Relaxed point defects in Ge5As2Te8 (C2)

Each is one defect in a periodic cell, named by the atoms that it adds and removes. Nearby atoms may have rearranged, and its site needn't be the most stable one. Unless it was free, the lattice is the bulk crystal's, which may come from another functional.

One Te vacancy (As16Ge40Te63), relaxed in r2SCAN+rVV10:
119
Lattice="-7.1818 -8.5428 -0.0479 -7.1818 8.5428 -0.0479 -0.0882 0 -26.6539" pbc="T T T"
Te -8.438 -6.493 -24.925
Te -4.853 -4.358 -24.906
Te -8.437 -2.234 -24.926
Te -12.027 -0.082 -24.936
Te -4.837 -0.098 -24.895
Te -8.449 2.047 -24.92
Te -4.856 4.18 -24.906
Te -8.437 6.325 -24.93
Ge -6.093 -6.241 -23.26
Ge -9.676 -4.11 -23.255
Ge -6.096 -1.969 -23.253
Ge -9.668 0.15 -23.255
Ge -6.111 2.297 -23.282
Ge -9.687 4.452 -23.287
Ge -2.477 0.149 -23.227
Ge -6.081 6.579 -23.244
Te -7.243 -4.375 -21.482
Te -10.84 -2.245 -21.486
Te -3.647 -2.22 -21.456
Te -7.228 -0.099 -21.465
Te -10.805 2.053 -21.508
Te -7.238 4.176 -21.484
Te -7.224 8.442 -21.467
Te -3.643 2.04 -21.443
Ge -8.518 -6.227 -19.849
Ge -8.45 -1.965 -19.796
Ge -11.969 0.186 -19.817
Ge -8.457 2.348 -19.783
Ge -8.516 6.582 -19.81
Ge -4.825 -4.081 -19.711
Ge -4.883 0.209 -19.666
Ge -4.878 4.356 -19.736
Te -9.632 -4.343 -18.089
Te -9.599 -0.055 -18.088
Te -9.642 4.213 -18.08
Te -6.013 6.379 -18.058
Te -5.991 -6.441 -18.016
Te -6.029 -2.183 -18.026
Te -2.426 -0.041 -18.015
Te -6.046 2.087 -17.975
As -10.826 -1.823 -16.389
As -10.983 2.344 -16.329
As -3.686 2.444 -16.289
As -7.181 -4.063 -16.213
As -3.545 -1.877 -16.231
As -7.098 4.707 -16.24
As -7.222 -8.258 -16.148
As -7.173 -0.016 -15.981
Te -8.4 -6.375 -14.651
Te -4.83 -4.291 -14.69
Te -8.403 -2.175 -14.683
Te -11.983 -0.006 -14.744
Te -4.809 4.334 -14.701
Te -8.382 6.503 -14.669
Te -4.773 -0.054 -14.635
Te -8.412 1.895 -14.412
As -9.299 0.443 -12.349
Te -5.933 -6.49 -12.191
Te -9.638 4.363 -12.15
Te -5.916 2.318 -12.053
Te -9.669 -4.125 -11.969
Te -6.081 -2.029 -12.017
Te -2.444 0.082 -11.986
Te -6.036 6.454 -11.955
As -10.635 2.152 -11.002
As -7.157 -8.464 -10.744
As -7.337 0.498 -10.718
As -7.398 4.668 -10.554
As -7.39 -3.875 -10.489
As -3.771 -1.734 -10.449
As -3.679 2.529 -10.448
Te -8.422 -2.133 -8.667
Te -11.969 0.071 -8.663
Te -8.371 -6.382 -8.619
Te -4.803 -4.256 -8.626
Te -4.813 0.007 -8.583
Te -8.409 2.204 -8.636
Te -4.805 4.304 -8.588
Te -8.421 6.453 -8.64
Ge -5.988 -6.277 -7.133
Ge -9.593 -4.143 -7.097
Ge -6.057 -2.084 -7.113
Ge -9.686 0.287 -7.068
Ge -9.713 4.503 -7.082
Ge -2.47 0.274 -6.995
Ge -6.058 2.399 -7.028
Ge -6.003 6.726 -7.04
Te -10.77 -2.176 -5.212
Te -7.176 -0.048 -5.174
Te -10.757 2.101 -5.199
Te -7.171 4.226 -5.174
Te -7.171 8.503 -5.166
Te -7.182 -4.277 -5.137
Te -3.584 -2.163 -5.135
Te -3.595 2.101 -5.13
Ge -8.407 -1.971 -3.612
Ge -12.003 0.163 -3.594
Ge -8.388 2.269 -3.603
Ge -8.437 6.59 -3.564
Ge -8.434 -6.182 -3.549
Ge -4.853 -4.061 -3.526
Ge -4.876 0.172 -3.549
Ge -4.843 4.486 -3.543
Te -5.964 -6.481 -1.72
Te -9.568 -4.334 -1.723
Te -5.973 -2.201 -1.699
Te -9.558 -0.063 -1.719
Te -2.372 -0.075 -1.69
Te -5.966 2.067 -1.7
Te -9.546 4.194 -1.741
Te -5.961 6.348 -1.699
Ge -7.218 -8.364 -0.084
Ge -7.219 -4.106 -0.076
Ge -3.611 -1.977 -0.068
Ge -10.806 -1.939 -0.094
Ge -7.225 0.179 -0.076
Ge -10.804 2.303 -0.13
Ge -3.628 2.308 -0.054
Ge -7.221 4.438 -0.084
